Relaxed point defects in BeSi3LiAlAs6 (P21)

Each is one defect in a periodic cell, named by the atoms that it adds and removes. Nearby atoms may have rearranged, and its site needn't be the most stable one. Unless it was free, the lattice is the bulk crystal's, which may come from another functional.

Li in place of one As atom (Al8As47Be8Li9Si24, charge -1, atomic moments summing to 0.5 μB), loosely relaxed in r2SCAN:
96
Lattice="-11.0519 0 0.0022 -5.526 10.7958 0.0011 0.0033 0 -16.6544" pbc="T T T"
As -8.392 4.053 -16.642
As -5.5 6.725 -16.563
As -11.024 6.729 -16.546
Si -1.388 2.693 -15.385
Si -15.21 10.767 -15.36
Si -6.945 2.685 -15.339
Be -9.642 5.396 -15.29
Be -4.116 5.4 -15.333
Be -12.385 8.084 -15.312
Be -6.864 8.075 -15.303
Si -9.652 10.75 -15.35
As -13.799 6.722 -14.085
As -8.283 1.28 -13.978
As -2.669 1.263 -14.005
As -11.003 4.054 -14.004
As -5.499 4.1 -14.048
As -8.281 6.731 -14.035
As -11.015 9.391 -14.024
As -5.506 9.398 -14.028
Si -12.417 5.419 -12.676
Si -15.152 8.09 -12.666
Al -4.058 2.701 -12.605
Si -6.893 5.413 -12.629
Si -9.657 8.087 -12.628
Li -12.468 10.617 -12.521
Li -1.139 0.035 -12.419
Al -9.603 2.679 -12.433
As -11.026 6.698 -11.291
As -5.503 6.748 -11.325
As -2.65 4.121 -11.205
As -8.32 9.463 -11.211
As -5.495 1.382 -11.148
As -8.113 4.089 -11.131
As -14.098 9.386 -11.074
As -10.865 1.35 -10.757
Li -7.25 0.153 -9.884
Si -4.123 0.012 -9.81
Li -9.653 5.389 -9.76
Li -4.106 5.477 -9.8
Al -12.504 8.047 -9.828
Al -6.831 8.15 -9.757
Si -12.423 2.772 -9.729
Si -6.9 2.654 -9.643
Si -9.601 0.582 -8.857
As -2.755 1.352 -8.436
As -5.528 4.14 -8.36
As -11.089 9.571 -8.376
As -11.12 4.102 -8.289
As -8.31 6.782 -8.266
As -13.833 6.724 -8.182
As -5.48 9.524 -8.214
Li -7.284 0.498 -7.204
Al -9.844 2.4 -7.033
Al -4.15 2.71 -6.902
Si -6.939 5.363 -6.927
Si -4.2 8.113 -6.88
Si -9.736 8.163 -6.947
Li -1.442 0.044 -6.845
Si -12.443 5.395 -6.843
As -8.272 3.853 -5.647
As -11.012 6.753 -5.557
As -5.526 6.67 -5.545
As -8.437 9.497 -5.482
As -13.918 9.578 -5.545
As -5.567 1.29 -5.424
As -2.697 4.04 -5.43
As -11.136 1.294 -5.265
Li -9.648 5.26 -4.178
Si -6.91 2.671 -4.068
Al -6.949 8.076 -4.132
Al -12.464 8.153 -4.144
Si -9.672 0.016 -3.989
Si -4.165 0.028 -4.021
Si -1.392 2.708 -3.965
Li -4.18 5.346 -4.045
As -13.811 6.729 -2.662
As -8.309 6.666 -2.67
As -2.796 1.348 -2.602
As -8.278 1.351 -2.617
As -11.062 4.026 -2.626
As -5.573 3.981 -2.644
As -11.068 9.504 -2.611
As -5.544 9.475 -2.626
Be -1.402 0.012 -1.355
Be -9.694 2.699 -1.354
Be -6.915 0.025 -1.33
Be -4.201 2.678 -1.348
Si -12.415 5.389 -1.294
Si -6.901 5.359 -1.293
Si -15.155 8.096 -1.285
Si -9.631 8.075 -1.3
As -11.053 1.335 -0.127
As -5.532 1.333 -0.071
As -2.866 4.057 -0.018
As -8.17 9.438 -0.014
As -13.703 9.465 0

Li in place of one Al atom (Al7As48Be8Li9Si24, charge -2), relaxed in r2SCAN:
96
Lattice="-11.0519 0 0.0022 -5.526 10.7958 0.0011 0.0033 0 -16.6544" pbc="T T T"
As -11.027 6.739 -16.566
As -5.517 6.747 -16.551
Si -6.937 2.699 -15.381
Si -1.416 2.697 -15.361
Si -15.213 10.771 -15.364
Si -9.689 10.772 -15.365
Be -9.654 5.426 -15.303
Be -4.127 5.419 -15.318
Be -12.399 8.085 -15.334
Be -6.883 8.099 -15.291
As -5.52 4.097 -14.056
As -13.805 6.755 -14.076
As -11.068 9.406 -14.068
As -8.284 1.312 -14.02
As -2.753 1.298 -14.002
As -11.04 4.099 -14.025
As -8.316 6.766 -14.045
As -5.498 9.408 -14.028
Si -12.456 5.429 -12.654
Si -6.879 5.464 -12.67
Si -9.7 8.148 -12.634
Si -4.16 8.052 -12.644
Li -12.397 10.765 -12.572
Al -9.633 2.705 -12.513
Al -4.13 2.704 -12.532
Li -6.899 10.721 -12.54
As -11.06 6.727 -11.315
As -5.542 6.757 -11.339
As -2.661 4.111 -11.161
As -8.169 4.153 -11.189
As -13.886 9.434 -11.205
As -8.383 9.392 -11.191
As -11.063 1.313 -11.07
As -5.573 1.359 -11.071
Li -9.652 5.475 -9.754
Li -4.186 5.473 -9.795
Al -12.446 8.066 -9.756
Si -9.679 10.738 -9.827
Si -12.419 2.702 -9.733
Si -6.895 2.769 -9.735
Li -6.903 8.049 -9.743
Si -15.189 10.751 -9.723
As -2.759 1.284 -8.454
As -8.247 1.339 -8.443
As -11.092 4.087 -8.333
As -5.585 4.126 -8.308
As -11.008 9.471 -8.327
As -5.45 9.458 -8.331
As -13.838 6.716 -8.213
As -8.302 6.739 -8.186
Li -6.899 0.028 -6.888
Al -9.646 2.674 -6.909
Al -4.142 2.666 -6.937
Si -12.431 5.388 -6.887
Si -6.949 5.422 -6.867
Si -9.685 8.069 -6.92
Si -15.201 8.17 -6.926
Li -6.883 10.787 -6.912
As -5.474 6.744 -5.567
As -2.688 4.026 -5.479
As -11.046 6.73 -5.542
As -13.898 9.505 -5.454
As -8.414 9.498 -5.493
As -11.046 1.313 -5.371
As -5.511 1.322 -5.356
As -8.202 4.028 -5.439
Li -9.692 5.359 -4.079
Li -4.166 5.353 -4.09
Al -12.463 8.096 -4.094
Al -6.92 8.111 -4.141
Si -9.649 0.028 -4.003
Si -4.122 0.019 -4.006
Si -12.404 2.693 -4.03
Si -6.878 2.69 -4.012
As -8.276 6.714 -2.654
As -8.274 1.354 -2.607
As -2.747 1.357 -2.62
As -11.068 4.007 -2.63
As -5.534 4.008 -2.621
As -13.826 6.702 -2.634
As -11.053 9.498 -2.613
As -5.538 9.509 -2.624
Be -4.168 2.695 -1.351
Be -6.918 0.016 -1.346
Be -1.39 0.03 -1.345
Be -9.698 2.7 -1.349
Si -12.419 5.37 -1.289
Si -6.893 5.375 -1.289
Si -15.165 8.104 -1.284
Si -9.614 8.102 -1.289
As -11.063 1.348 -0.108
As -5.538 1.339 -0.119
As -8.403 4.072 0
As -2.868 4.066 0.001
As -13.708 9.467 -0.01
As -8.172 9.474 -0.002

Li in place of one Al atom (Al7As48Be8Li9Si24, charge -1, atomic moments summing to 0.5 μB), relaxed in r2SCAN:
96
Lattice="-11.0519 0 0.0022 -5.526 10.7958 0.0011 0.0033 0 -16.6544" pbc="T T T"
As -11.031 6.733 -16.566
As -5.515 6.746 -16.549
Si -6.941 2.702 -15.38
Si -1.414 2.693 -15.36
Si -15.203 10.777 -15.372
Si -9.693 10.772 -15.369
Be -9.658 5.421 -15.308
Be -4.127 5.418 -15.32
Be -12.408 8.086 -15.342
Be -6.885 8.103 -15.3
As -5.509 4.093 -14.057
As -13.807 6.75 -14.081
As -8.32 6.767 -14.06
As -11.079 9.403 -14.077
As -8.282 1.314 -14.017
As -2.758 1.293 -14.001
As -11.04 4.097 -14.027
As -5.504 9.422 -14.044
Si -12.459 5.426 -12.655
Si -6.893 5.455 -12.681
Si -4.147 8.086 -12.661
Si -9.718 8.128 -12.647
Li -12.39 10.77 -12.573
Al -9.635 2.708 -12.514
Al -4.129 2.698 -12.529
Li -6.873 10.736 -12.544
As -5.541 6.777 -11.363
As -11.064 6.717 -11.308
As -8.157 4.137 -11.186
As -2.681 4.125 -11.163
As -13.871 9.439 -11.207
As -8.383 9.399 -11.239
As -11.067 1.33 -11.066
As -5.557 1.34 -11.069
Li -9.647 5.464 -9.753
Li -4.204 5.494 -9.774
Si -9.666 10.721 -9.803
Si -12.429 2.718 -9.724
Si -6.879 2.757 -9.728
Al -12.447 8.063 -9.746
Li -6.923 8.05 -9.725
Si -15.177 10.771 -9.729
As -8.245 1.344 -8.434
As -2.748 1.28 -8.449
As -5.428 9.441 -8.355
As -11.096 4.095 -8.329
As -5.578 4.119 -8.306
As -11.003 9.459 -8.322
As -13.841 6.721 -8.207
As -8.312 6.734 -8.179
Li -6.894 0.028 -6.889
Al -9.646 2.684 -6.902
Al -4.142 2.658 -6.924
Si -12.439 5.384 -6.877
Si -6.938 5.422 -6.864
Si -9.694 8.063 -6.9
Si -15.19 8.175 -6.903
Li -6.879 10.768 -6.912
As -5.473 6.748 -5.564
As -2.694 4.02 -5.475
As -11.054 6.721 -5.533
As -8.413 9.494 -5.492
As -11.045 1.309 -5.38
As -5.516 1.32 -5.355
As -8.2 4.035 -5.439
As -13.89 9.518 -5.448
Li -9.693 5.356 -4.075
Li -4.169 5.351 -4.09
Al -12.464 8.097 -4.086
Al -6.921 8.111 -4.132
Si -9.65 0.036 -3.999
Si -4.126 0.018 -4.005
Si -12.406 2.688 -4.032
Si -6.878 2.693 -4.01
As -8.282 6.714 -2.656
As -8.274 1.359 -2.605
As -2.747 1.354 -2.622
As -11.067 4.002 -2.632
As -5.536 4.01 -2.621
As -13.829 6.697 -2.638
As -11.052 9.5 -2.61
As -5.537 9.512 -2.623
Be -4.168 2.697 -1.354
Be -6.918 0.022 -1.347
Be -1.392 0.03 -1.346
Be -9.699 2.7 -1.349
Si -12.421 5.366 -1.293
Si -6.894 5.381 -1.291
Si -15.166 8.1 -1.288
Si -9.619 8.099 -1.288
As -11.064 1.348 -0.111
As -5.537 1.346 -0.121
As -8.402 4.072 -0.004
As -2.868 4.06 0.001
As -13.709 9.466 -0.019
As -8.176 9.474 -0.005

Li in place of one Si atom (Al8As48Be8Li9Si23, charge -3), relaxed in r2SCAN:
96
Lattice="-11.0519 0 0.0022 -5.526 10.7958 0.0011 0.0033 0 -16.6544" pbc="T T T"
As -8.39 4.072 -16.648
As -11.04 6.746 -16.557
As -5.51 6.75 -16.554
Si -6.936 2.702 -15.353
Si -1.418 2.72 -15.377
Si -15.2 10.782 -15.353
Si -9.684 10.781 -15.363
Be -9.66 5.431 -15.313
Be -4.136 5.418 -15.304
Be -12.398 8.09 -15.297
Be -6.886 8.123 -15.324
As -8.296 6.789 -14.099
As -8.292 1.316 -13.994
As -2.751 1.326 -14.034
As -11.057 4.112 -14.041
As -5.508 4.098 -14.042
As -13.834 6.764 -14.035
As -11.04 9.41 -14.037
As -5.514 9.414 -14.036
Si -7.003 5.393 -12.7
Si -12.463 5.429 -12.638
Si -9.674 8.097 -12.642
Si -4.184 8.094 -12.607
Li -6.896 10.757 -12.57
Al -4.149 2.637 -12.5
Al -9.637 2.765 -12.507
Li -12.365 10.772 -12.539
As -8.156 4.105 -11.251
As -5.536 6.636 -11.346
As -11.077 6.752 -11.294
As -2.674 4.11 -11.171
As -8.298 9.354 -11.18
As -13.943 9.482 -11.173
As -11.096 1.341 -11.088
As -5.503 1.317 -11.073
Si -4.096 0.009 -9.863
Li -9.649 5.385 -9.842
Al -6.923 7.916 -9.754
Al -12.447 8.139 -9.754
Si -9.727 0.003 -9.683
Si -12.42 2.727 -9.735
Li -6.9 2.732 -9.708
Li -4.182 5.389 -9.709
As -8.334 1.271 -8.417
As -2.721 1.316 -8.431
As -5.546 9.391 -8.355
As -10.946 9.519 -8.362
As -11.079 4.082 -8.325
As -5.571 4.089 -8.23
As -8.302 6.616 -8.172
As -13.822 6.742 -8.23
Si -9.658 8.116 -6.956
Li -6.922 0.032 -6.915
Li -1.348 0.02 -6.894
Al -9.633 2.597 -6.936
Al -4.133 2.734 -6.929
Si -12.417 5.386 -6.903
Si -4.176 8.115 -6.914
Si -6.823 5.339 -6.826
As -11.014 6.748 -5.584
As -2.653 4.038 -5.453
As -5.505 6.773 -5.503
As -13.922 9.506 -5.482
As -8.402 9.519 -5.484
As -5.51 1.336 -5.374
As -8.23 4.024 -5.439
As -11.046 1.328 -5.335
Li -4.164 5.347 -4.09
Li -9.701 5.367 -4.081
Al -12.463 8.098 -4.132
Al -6.928 8.151 -4.101
Si -9.647 0.032 -4
Si -4.142 0.042 -4.012
Si -12.392 2.707 -4.007
Si -6.889 2.693 -4.029
As -8.265 1.352 -2.606
As -2.756 1.372 -2.615
As -11.051 4.011 -2.606
As -5.546 4.008 -2.626
As -13.815 6.703 -2.648
As -8.289 6.723 -2.649
As -11.064 9.503 -2.627
As -5.527 9.531 -2.598
Be -6.917 0.017 -1.341
Be -1.392 0.056 -1.342
Be -9.682 2.698 -1.339
Be -4.184 2.701 -1.349
Si -12.419 5.374 -1.287
Si -6.894 5.381 -1.291
Si -15.152 8.103 -1.284
Si -9.63 8.11 -1.289
As -5.547 1.343 -0.109
As -11.056 1.358 -0.104
As -2.882 4.077 -0.008
As -13.702 9.466 0.002
As -8.18 9.494 -0.021

Li in place of one Si atom (Al8As48Be8Li9Si23, charge -2, atomic moments summing to 0.5 μB), relaxed in r2SCAN:
96
Lattice="-11.0519 0 0.0022 -5.526 10.7958 0.0011 0.0033 0 -16.6544" pbc="T T T"
As -8.392 4.076 -16.649
As -5.513 6.751 -16.555
As -11.043 6.76 -16.548
Si -6.936 2.706 -15.361
Si -1.413 2.722 -15.392
Si -15.207 10.778 -15.357
Si -9.681 10.792 -15.364
Be -9.663 5.437 -15.319
Be -4.13 5.427 -15.312
Be -12.405 8.106 -15.286
Be -6.888 8.123 -15.325
As -11.06 4.117 -14.055
As -5.501 4.103 -14.055
As -8.301 6.79 -14.1
As -8.292 1.315 -14.006
As -2.733 1.326 -14.041
As -13.834 6.768 -14.032
As -11.033 9.427 -14.021
As -5.519 9.412 -14.037
Si -6.988 5.401 -12.712
Si -12.455 5.431 -12.646
Si -9.672 8.096 -12.637
Si -4.186 8.096 -12.611
Li -6.893 10.757 -12.572
Al -4.116 2.664 -12.533
Al -9.659 2.751 -12.534
Li -12.41 10.772 -12.533
As -8.143 4.073 -11.282
As -11.056 6.73 -11.29
As -5.546 6.651 -11.345
As -2.662 4.117 -11.171
As -8.3 9.364 -11.185
As -13.94 9.461 -11.162
As -11.1 1.338 -11.089
As -5.469 1.31 -11.115
Si -4.089 0.003 -9.838
Li -9.626 5.356 -9.829
Al -12.446 8.107 -9.754
Si -12.416 2.727 -9.731
Li -6.896 2.718 -9.709
Li -4.187 5.39 -9.74
Al -6.926 7.934 -9.75
Si -15.258 10.789 -9.688
As -8.355 1.28 -8.411
As -2.723 1.324 -8.423
As -10.96 9.507 -8.364
As -11.078 4.075 -8.319
As -5.543 9.392 -8.345
As -5.543 4.09 -8.219
As -8.303 6.622 -8.181
As -13.832 6.719 -8.225
Si -9.66 8.116 -6.95
Li -6.914 0.038 -6.918
Li -1.35 0.019 -6.891
Al -9.656 2.593 -6.907
Al -4.115 2.726 -6.892
Si -12.414 5.381 -6.894
Si -4.177 8.109 -6.91
Si -6.844 5.338 -6.823
As -11.016 6.752 -5.585
As -5.505 6.76 -5.508
As -13.926 9.512 -5.488
As -8.401 9.518 -5.487
As -5.516 1.333 -5.37
As -8.235 4.017 -5.437
As -2.645 4.046 -5.434
As -11.062 1.321 -5.324
Li -4.168 5.35 -4.081
Li -9.703 5.371 -4.083
Al -12.461 8.108 -4.133
Al -6.932 8.141 -4.102
Si -9.652 0.032 -3.996
Si -4.138 0.042 -4.011
Si -12.393 2.707 -3.99
Si -6.891 2.692 -4.021
As -13.818 6.715 -2.653
As -8.268 1.352 -2.603
As -2.759 1.37 -2.608
As -11.052 4.022 -2.6
As -5.546 4.008 -2.624
As -8.293 6.723 -2.647
As -11.062 9.508 -2.626
As -5.528 9.523 -2.601
Be -6.916 0.02 -1.341
Be -1.393 0.052 -1.344
Be -9.683 2.703 -1.342
Be -4.183 2.704 -1.348
Si -12.422 5.392 -1.287
Si -6.896 5.382 -1.292
Si -15.154 8.104 -1.281
Si -9.633 8.112 -1.288
As -5.545 1.346 -0.111
As -11.053 1.355 -0.113
As -2.88 4.083 -0.012
As -13.702 9.469 0.003
As -8.182 9.493 -0.019

Be in place of one As atom (Al8As47Be9Li8Si24, charge +1), loosely relaxed in r2SCAN:
96
Lattice="-11.0519 0 0.0022 -5.526 10.7958 0.0011 0.0033 0 -16.6544" pbc="T T T"
As -8.377 4.061 -16.642
As -13.706 9.453 -16.648
As -11.029 6.734 -16.543
As -5.494 6.746 -16.53
Si -6.914 2.691 -15.365
Si -1.41 2.691 -15.361
Si -15.206 10.774 -15.364
Be -9.637 5.416 -15.308
Be -4.108 5.42 -15.314
Be -12.4 8.094 -15.292
Be -6.874 8.124 -15.305
Si -9.657 10.771 -15.342
As -5.478 4.106 -14.055
As -8.287 6.788 -14.078
As -8.252 1.281 -14.014
As -2.712 1.284 -13.968
As -11.028 4.094 -14.031
As -13.805 6.751 -14.023
As -11.028 9.409 -14.022
As -5.512 9.439 -13.998
Si -6.874 5.481 -12.728
Al -9.555 2.737 -12.574
Si -12.415 5.422 -12.636
Si -9.662 8.114 -12.634
Si -4.16 8.104 -12.624
Al -4.12 2.69 -12.527
Li -12.408 10.736 -12.527
Li -1.156 0.1 -12.396
As -8.12 4.198 -11.268
As -11.017 6.72 -11.284
As -5.512 6.714 -11.303
As -2.603 4.067 -11.161
As -8.341 9.48 -11.188
As -5.594 1.363 -11.069
As -13.866 9.399 -11.119
As -10.702 1.436 -10.77
Li -9.67 5.358 -9.799
Li -4.132 5.389 -9.781
Al -6.986 7.986 -9.779
Si -9.712 10.794 -9.776
Si -12.414 2.688 -9.687
Si -6.999 2.782 -9.737
Al -12.41 8.024 -9.717
Si -15.129 10.506 -9.468
Be -8.9 1.765 -9.132
As -2.755 1.281 -8.413
As -11.058 4.025 -8.305
As -5.596 4.089 -8.337
As -11.081 9.551 -8.306
As -13.811 6.645 -8.2
As -8.39 6.692 -8.213
As -5.573 9.275 -8.245
Li -7.378 0.377 -7.322
Al -4.171 2.658 -6.902
Si -6.924 5.389 -6.897
Si -9.735 8.151 -6.905
Li -6.912 10.779 -6.875
Al -9.706 2.596 -6.789
Si -12.403 5.358 -6.822
Si -4.157 8.021 -6.847
As -13.9 9.537 -5.553
As -8.18 3.965 -5.493
As -2.689 4.009 -5.46
As -11.01 6.73 -5.533
As -5.519 6.658 -5.514
As -8.414 9.49 -5.474
As -5.606 1.266 -5.43
As -11.086 1.258 -5.313
Li -9.69 5.313 -4.088
Al -12.46 8.131 -4.122
Al -6.935 8.09 -4.101
Si -4.168 0.027 -4.03
Si -6.865 2.657 -3.991
Si -1.389 2.685 -3.989
Li -4.161 5.317 -4.046
Si -15.169 10.787 -3.987
As -13.816 6.713 -2.664
As -8.275 1.335 -2.597
As -2.78 1.339 -2.616
As -11.06 3.989 -2.625
As -5.534 3.986 -2.599
As -8.285 6.677 -2.647
As -11.059 9.505 -2.614
As -5.527 9.486 -2.611
Be -6.91 0.01 -1.321
Be -1.401 0.017 -1.346
Be -9.691 2.688 -1.335
Be -4.168 2.691 -1.328
Si -12.408 5.387 -1.301
Si -6.88 5.375 -1.271
Si -15.152 8.083 -1.281
Si -9.634 8.081 -1.292
As -11.065 1.341 -0.109
As -5.515 1.331 -0.096
As -2.846 4.075 -0.001
As -8.181 9.46 -0.013

Be in place of one As atom (Al8As47Be9Li8Si24, charge -1), loosely relaxed in r2SCAN:
96
Lattice="-11.0519 0 0.0022 -5.526 10.7958 0.0011 0.0033 0 -16.6544" pbc="T T T"
As -8.39 4.058 -16.639
As -13.703 9.456 -16.642
As -11.031 6.737 -16.55
As -5.497 6.739 -16.545
Si -6.925 2.693 -15.353
Si -1.401 2.695 -15.37
Si -15.216 10.76 -15.355
Be -9.641 5.415 -15.302
Be -4.104 5.395 -15.334
Be -12.388 8.081 -15.294
Be -6.861 8.114 -15.299
Si -9.646 10.763 -15.327
As -5.469 4.088 -14.05
As -13.801 6.709 -14.054
As -8.274 6.765 -14.065
As -8.271 1.28 -14.007
As -2.672 1.274 -13.963
As -11.016 4.081 -14.018
As -11.02 9.398 -14.011
As -5.524 9.43 -13.974
Si -6.877 5.434 -12.7
Si -4.152 8.035 -12.658
Si -12.403 5.419 -12.631
Si -9.641 8.104 -12.626
Al -9.574 2.713 -12.516
Al -4.072 2.688 -12.526
Li -12.389 10.745 -12.531
Li -1.057 0.158 -12.305
As -10.976 6.689 -11.272
As -5.508 6.681 -11.303
As -8.101 4.138 -11.232
As -2.582 4.073 -11.151
As -13.859 9.319 -11.229
As -8.303 9.471 -11.194
As -5.527 1.354 -11.093
As -10.621 1.493 -10.625
Li -9.676 5.281 -9.759
Li -4.135 5.365 -9.759
Al -6.955 7.984 -9.761
Si -9.677 10.783 -9.779
Si -6.996 2.643 -9.732
Al -12.412 8.016 -9.747
Si -12.387 2.735 -9.619
Si -14.927 10.468 -9.516
Be -8.843 1.679 -9.008
As -2.76 1.305 -8.401
As -5.633 4.065 -8.352
As -5.528 9.351 -8.326
As -11.09 9.559 -8.327
As -11.132 4.107 -8.198
As -13.858 6.697 -8.199
As -8.39 6.687 -8.221
Li -7.44 0.388 -7.343
Al -9.623 2.529 -6.971
Li -1.342 0.01 -6.892
Al -4.192 2.678 -6.902
Si -6.961 5.345 -6.882
Si -4.206 8.066 -6.879
Si -9.749 8.15 -6.926
Si -12.487 5.398 -6.822
As -13.942 9.566 -5.556
As -8.273 4.005 -5.458
As -5.543 6.674 -5.541
As -11.057 6.761 -5.541
As -8.419 9.502 -5.499
As -5.633 1.275 -5.433
As -2.743 4.028 -5.423
As -11.069 1.329 -5.334
Li -9.715 5.363 -4.085
Al -6.956 8.091 -4.119
Al -12.49 8.162 -4.137
Si -9.677 0.032 -4.001
Si -4.181 0.033 -4.048
Si -6.902 2.697 -4.029
Si -1.378 2.692 -4.01
Li -4.196 5.355 -4.036
As -13.82 6.729 -2.655
As -8.277 1.348 -2.606
As -2.792 1.35 -2.638
As -11.074 4.005 -2.625
As -5.548 3.984 -2.607
As -8.3 6.694 -2.636
As -11.071 9.51 -2.617
As -5.541 9.489 -2.625
Be -1.411 0.024 -1.365
Be -6.913 0.025 -1.322
Be -9.697 2.691 -1.349
Be -4.179 2.677 -1.343
Si -12.416 5.383 -1.299
Si -6.894 5.367 -1.278
Si -15.158 8.099 -1.281
Si -9.631 8.101 -1.287
As -11.064 1.334 -0.115
As -5.518 1.33 -0.072
As -2.861 4.056 -0.016
As -8.172 9.467 -0.006

Be in place of one As atom (Al8As47Be9Li8Si24, charge -3), loosely relaxed in r2SCAN:
96
Lattice="-11.0519 0 0.0022 -5.526 10.7958 0.0011 0.0033 0 -16.6544" pbc="T T T"
As -8.386 4.077 -16.645
As -11.035 6.75 -16.554
As -5.506 6.749 -16.555
Si -6.933 2.707 -15.351
Si -1.393 2.713 -15.356
Si -15.202 10.775 -15.357
Si -9.686 10.777 -15.356
Be -9.652 5.435 -15.306
Be -4.116 5.413 -15.322
Be -12.401 8.094 -15.297
Be -6.881 8.12 -15.33
As -5.498 4.121 -14.05
As -13.818 6.732 -14.053
As -8.298 6.791 -14.071
As -8.285 1.316 -13.998
As -2.748 1.318 -14.016
As -11.01 4.103 -14.008
As -11.046 9.417 -14.015
As -5.52 9.407 -14.046
Si -6.975 5.395 -12.687
Si -4.175 8.071 -12.659
Si -12.434 5.427 -12.635
Si -9.684 8.095 -12.626
Li -6.914 10.723 -12.568
Al -9.621 2.706 -12.456
Al -4.097 2.726 -12.531
Li -12.403 10.767 -12.524
As -11.043 6.725 -11.267
As -5.558 6.684 -11.349
As -13.95 9.42 -11.224
As -8.374 9.405 -11.152
As -11.096 1.281 -11.092
As -5.523 1.38 -11.09
As -8.071 4.032 -11.145
As -2.626 4.115 -11.148
Si -4.176 0.008 -9.78
Li -9.656 5.319 -9.795
Li -4.167 5.436 -9.78
Al -12.475 8.131 -9.768
Si -9.597 0.002 -9.692
Si -12.366 2.699 -9.718
Al -6.92 7.994 -9.745
Si -6.916 2.525 -9.538
Be -8.407 1.368 -8.629
As -2.733 1.301 -8.43
As -5.493 9.435 -8.38
As -11.026 3.992 -8.259
As -5.556 4.072 -8.328
As -11.116 9.608 -8.314
As -13.831 6.716 -8.235
As -8.321 6.662 -8.223
Li -7.085 0.268 -6.955
Si -9.716 8.148 -6.968
Li -1.331 0.008 -6.89
Al -9.444 2.453 -6.939
Al -4.128 2.678 -6.914
Si -12.407 5.364 -6.917
Si -6.891 5.35 -6.882
Si -4.173 8.127 -6.944
As -11.039 6.748 -5.586
As -5.502 6.74 -5.569
As -2.675 4.045 -5.459
As -13.925 9.541 -5.515
As -8.412 9.513 -5.49
As -5.528 1.321 -5.37
As -8.216 4.045 -5.431
As -11.033 1.342 -5.347
Al -12.47 8.125 -4.15
Li -9.713 5.381 -4.095
Li -4.174 5.361 -4.087
Al -6.937 8.114 -4.132
Si -9.668 0.034 -4.002
Si -4.133 0.04 -4.009
Si -12.396 2.697 -4.015
Si -6.868 2.717 -4.016
As -13.809 6.714 -2.656
As -8.29 6.71 -2.65
As -8.266 1.358 -2.61
As -2.755 1.37 -2.606
As -11.053 4.015 -2.618
As -5.518 4.005 -2.601
As -11.069 9.509 -2.631
As -5.535 9.502 -2.618
Be -6.919 0.023 -1.344
Be -1.387 0.036 -1.348
Be -9.682 2.699 -1.348
Be -4.166 2.695 -1.331
Si -12.413 5.381 -1.297
Si -6.885 5.379 -1.29
Si -15.154 8.103 -1.291
Si -9.628 8.108 -1.296
As -11.048 1.347 -0.107
As -5.545 1.342 -0.101
As -2.858 4.073 0.002
As -13.705 9.466 0.001
As -8.183 9.48 -0.017

Be in place of one As atom (Al8As47Be9Li8Si24, charge -2, atomic moments summing to 0.4 μB), relaxed in r2SCAN:
96
Lattice="-11.0519 0 0.0022 -5.526 10.7958 0.0011 0.0033 0 -16.6544" pbc="T T T"
As -8.387 4.072 -16.646
As -11.033 6.746 -16.553
As -5.503 6.742 -16.551
Si -6.936 2.697 -15.354
Si -1.394 2.708 -15.363
Si -15.205 10.773 -15.359
Si -9.682 10.777 -15.352
Be -9.652 5.425 -15.305
Be -4.118 5.408 -15.319
Be -12.398 8.09 -15.296
Be -6.877 8.104 -15.317
As -8.295 6.768 -14.059
As -8.287 1.308 -13.997
As -2.741 1.315 -14.013
As -11.012 4.095 -14.012
As -5.497 4.105 -14.044
As -13.817 6.729 -14.049
As -11.041 9.413 -14.015
As -5.51 9.399 -14.037
Si -6.944 5.4 -12.672
Si -12.432 5.418 -12.636
Si -9.683 8.09 -12.625
Si -4.163 8.066 -12.646
Li -6.884 10.742 -12.561
Al -9.629 2.692 -12.463
Al -4.089 2.714 -12.52
Li -12.4 10.764 -12.528
As -11.035 6.709 -11.275
As -5.544 6.689 -11.328
As -8.098 4.059 -11.155
As -13.924 9.408 -11.217
As -8.36 9.415 -11.17
As -11.066 1.278 -11.059
As -5.522 1.37 -11.089
As -2.616 4.104 -11.143
Si -4.154 0.003 -9.782
Li -9.672 5.325 -9.78
Li -4.144 5.435 -9.775
Al -12.457 8.093 -9.768
Si -12.359 2.697 -9.709
Al -6.924 8.009 -9.747
Si -15.099 10.769 -9.683
Si -6.926 2.589 -9.606
Be -8.452 1.455 -8.672
As -2.737 1.313 -8.425
As -5.488 9.432 -8.375
As -5.569 4.101 -8.337
As -11.077 9.568 -8.323
As -11.039 4.004 -8.249
As -13.826 6.717 -8.221
As -8.345 6.684 -8.225
Li -7.119 0.283 -7.014
Li -1.326 0.019 -6.901
Al -9.476 2.479 -6.927
Al -4.138 2.697 -6.915
Si -12.415 5.363 -6.906
Si -6.914 5.361 -6.878
Si -9.716 8.146 -6.946
Si -4.175 8.12 -6.933
As -11.033 6.744 -5.581
As -5.506 6.73 -5.57
As -2.681 4.045 -5.453
As -13.924 9.542 -5.521
As -8.404 9.518 -5.503
As -5.546 1.327 -5.386
As -8.229 4.052 -5.426
As -11.035 1.338 -5.343
Li -9.713 5.383 -4.079
Li -4.177 5.361 -4.082
Al -12.471 8.124 -4.15
Al -6.934 8.11 -4.134
Si -9.664 0.032 -4.002
Si -4.143 0.039 -4.026
Si -12.402 2.695 -4.017
Si -6.876 2.719 -4.019
As -13.815 6.719 -2.656
As -8.267 1.359 -2.613
As -2.762 1.362 -2.621
As -11.063 4.013 -2.62
As -5.523 4.005 -2.606
As -8.288 6.714 -2.647
As -11.064 9.507 -2.632
As -5.533 9.502 -2.618
Be -1.397 0.034 -1.351
Be -6.917 0.024 -1.345
Be -9.688 2.7 -1.348
Be -4.168 2.689 -1.336
Si -12.416 5.384 -1.295
Si -6.887 5.378 -1.288
Si -15.156 8.1 -1.286
Si -9.629 8.108 -1.291
As -11.056 1.345 -0.111
As -5.54 1.339 -0.1
As -2.859 4.066 -0.002
As -13.703 9.465 0
As -8.183 9.479 -0.008
